Relaxed structures: Im-3m W(111) on I4/mmm MoSi2(110)

1 cell of W(111) on 1 of MoSi2(110), with [1-10] along [1-11]; the film is strained by +1.2% and +1.0% in the plane and −0.7% along its normal. The learned potential PET-MAD placed the film on the substrate, for up to three pairs of terminations. DFT then relaxed up to 6 Å on each side of the interface, with the rest of the substrate held and the rest of the film rigid, and the same atoms of each slab alone.

The interface (Mo6Si12W13), relaxed in r2SCAN+rVV10:
31
Lattice="4.5156 0 0 -2.251 3.9146 0 0 0 38.4" pbc="T T F"
Si 3.409 0.65 7.247
Si -1.139 3.278 7.25
Mo 1.136 1.962 7.332
Mo 0.001 0.001 9.518
Si 2.251 1.311 9.476
Si 0.015 2.605 9.476
Si 3.398 0.646 11.742
Mo 1.132 1.957 11.742
Si -1.134 3.268 11.742
Si 2.257 1.306 14.035
Si 0.009 2.606 13.978
Mo -2.24 3.907 13.985
Mo 1.145 1.948 16.182
Si 3.448 0.615 16.269
Si -1.105 3.249 16.349
Si 2.235 1.315 18.198
Mo 4.478 0.017 18.625
Si -0.026 2.614 19.706
W 2.205 1.32 20.572
W 4.465 0.012 21.363
W -0.047 2.621 22.338
W 2.2 1.321 23.204
W 4.455 0.016 24.124
W -0.06 2.628 25.016
W 2.197 1.323 25.927
W 4.454 0.017 26.842
W -0.056 2.626 27.737
W 2.2 1.32 28.669
W 4.458 0.014 29.576
W -0.054 2.623 30.39
W 2.201 1.319 31.169

The strained slab of Im-3m W(111) alone (W13), relaxed in r2SCAN+rVV10:
13
Lattice="4.5156 0 0 -2.251 3.9146 0 0 0 24" pbc="T T F"
W 2.212 1.305 6.821
W 4.464 0.002 7.536
W -0.035 2.605 8.249
W 2.216 1.303 9.285
W 2.221 3.912 10.157
W -0.035 2.605 11.065
W 2.221 1.3 11.998
W 2.228 3.908 12.913
W -0.032 2.603 13.808
W 2.224 1.297 14.74
W 2.231 3.905 15.647
W -0.029 2.599 16.462
W 2.225 1.296 17.24
